Relaxed structures: Mo0.25W0.75Se2 on PtTeS

In the stack, the two sheets are strained by up to about 3% to share a cell.

The stack (Mo4Pt13S13Se32Te13W12), relaxed in r2SCAN+rVV10:
87
Lattice="13.3842 0 0 -6.6921 11.591 0 0 0 23.3426" pbc="T T F"
Te 2.06 0.592 6.974
Te 11.839 1.487 6.974
Te 8.235 2.38 6.971
Te 4.635 3.27 6.971
Te 1.031 4.162 6.974
Te -2.575 5.054 6.973
Te 7.206 5.944 6.968
Te 3.606 6.836 6.972
Te 0 7.728 6.974
Te -3.604 8.617 6.973
Te 6.176 9.508 6.973
Te 2.573 10.402 6.975
Te -1.03 11.294 6.974
Pt 9.779 0.892 8.448
Pt 6.179 1.783 8.449
Pt 2.576 2.674 8.446
Pt -1.03 3.569 8.448
Pt 8.75 4.46 8.448
Pt 5.148 5.349 8.448
Pt 1.545 6.242 8.449
Pt 7.721 8.024 8.448
Pt 6.691 11.59 8.447
Pt -2.059 7.134 8.45
Pt 4.116 8.915 8.45
Pt 0.514 9.807 8.452
Pt -3.088 10.698 8.45
S 7.717 0.3 9.68
S 4.122 1.183 9.673
S 0.519 2.08 9.663
S 10.292 2.982 9.671
S 6.693 3.865 9.682
S 3.097 4.754 9.675
S -0.506 5.653 9.675
S 9.265 6.538 9.68
S 5.66 7.426 9.678
S 2.058 8.324 9.681
S -1.544 9.208 9.681
S -5.153 10.095 9.671
S 4.623 11 9.67
Se 0.306 2.104 13.043
Se 3.651 2.109 13.033
Se 7.002 2.102 13.019
Se 10.35 2.092 13.035
Se -1.368 4.994 13.028
Se 1.972 5 13.026
Se 5.328 5.001 13.018
Se 8.673 4.995 13.019
Se -3.035 7.902 13.019
Se 0.308 7.896 13.022
Se 3.658 7.899 13.02
Se 7.009 7.9 13.026
Se -4.703 10.803 13.034
Se -1.363 10.799 13.02
Se 1.989 10.79 13.021
Se 5.337 10.792 13.035
Mo 0.312 0.17 14.688
W 3.659 0.166 14.68
Mo 7.003 0.17 14.675
W 10.349 0.158 14.681
W -1.359 3.072 14.684
W 1.975 3.074 14.683
W 5.337 3.074 14.674
W 8.668 3.069 14.675
Mo -3.039 5.966 14.676
W 0.306 5.959 14.677
Mo 3.655 5.966 14.675
W 7.002 5.958 14.673
W -4.7 8.869 14.677
W -1.369 8.868 14.674
W 1.99 8.865 14.674
W 5.325 8.864 14.677
Se 0.31 2.104 16.336
Se 3.659 2.104 16.326
Se 7.002 2.103 16.327
Se 10.347 2.101 16.327
Se -1.364 5.001 16.331
Se 1.98 5.001 16.33
Se 5.331 5 16.326
Se 8.672 4.998 16.327
Se -3.035 7.899 16.327
Se 0.31 7.898 16.322
Se 3.656 7.898 16.327
Se 7.004 7.896 16.323
Se -4.705 10.794 16.332
Se -1.363 10.794 16.327
Se 1.984 10.793 16.328
Se 5.327 10.791 16.333
